Relaxed crystal structures

Ti3AuO (Pm-3m), relaxed in r2SCAN:
{"group": "Pm-3m", "cell": {"a": 4.121}, "sites": [["Au", "1a", 0, 0, 0], ["O", "1b", 0.5, 0.5, 0.5], ["Ti", "3c", 0, 0.5, 0.5]]}

Ti3HgO (Pm-3m), relaxed in r2SCAN:
{"group": "Pm-3m", "cell": {"a": 4.183}, "sites": [["Hg", "1a", 0, 0, 0], ["O", "1b", 0.5, 0.5, 0.5], ["Ti", "3c", 0, 0.5, 0.5]]}

Ti2O2F (I4/mmm), relaxed in r2SCAN:
{"group": "I4/mmm", "cell": {"a": 2.925, "c": 12.105}, "sites": [["F", "2a", 0, 0, 0], ["Ti", "4e", 0, 0, 0.1639], ["O", "4e", 0, 0, 0.3411]]}

Ti3O2F (P4/mmm), relaxed in r2SCAN:
{"group": "P4/mmm", "cell": {"a": 4.252, "c": 3.883}, "sites": [["Ti", "2e", 0, 0.5, 0.5], ["Ti", "1c", 0.5, 0.5, 0], ["O", "2f", 0, 0.5, 0], ["F", "1b", 0, 0, 0.5]]}

Ti2TaO (R-3m), relaxed in r2SCAN:
{"group": "R-3m", "cell": {"a": 2.969, "c": 21.665}, "sites": [["O", "3a", 0, 0, 0], ["Ta", "3b", 0, 0, 0.5], ["Ti", "6c", 0, 0, 0.2748]]}

Ti2Ta2O (C2/m), relaxed in r2SCAN:
{"group": "C2/m", "cell": {"a": 4.977, "b": 3.041, "c": 9.665, "beta": 89.96}, "sites": [["O", "2a", 0, 0, 0], ["Ta", "4i", 0.2404, 0, 0.3741], ["Ti", "4i", 0.6749, 0, 0.132]]}

TiOF (P4/mmm), relaxed in r2SCAN+U:
{"group": "P4/mmm", "cell": {"a": 2.924, "c": 3.935}, "sites": [["Ti", "1a", 0, 0, 0], ["O", "1c", 0.5, 0.5, 0], ["F", "1b", 0, 0, 0.5]]}

Ti2O3F (P4/mmm), relaxed in r2SCAN:
{"group": "P4/mmm", "cell": {"a": 2.88, "c": 7.608}, "sites": [["O", "1a", 0, 0, 0], ["F", "1b", 0, 0, 0.5], ["Ti", "2g", 0, 0, 0.2369], ["O", "2h", 0.5, 0.5, 0.2527]]}
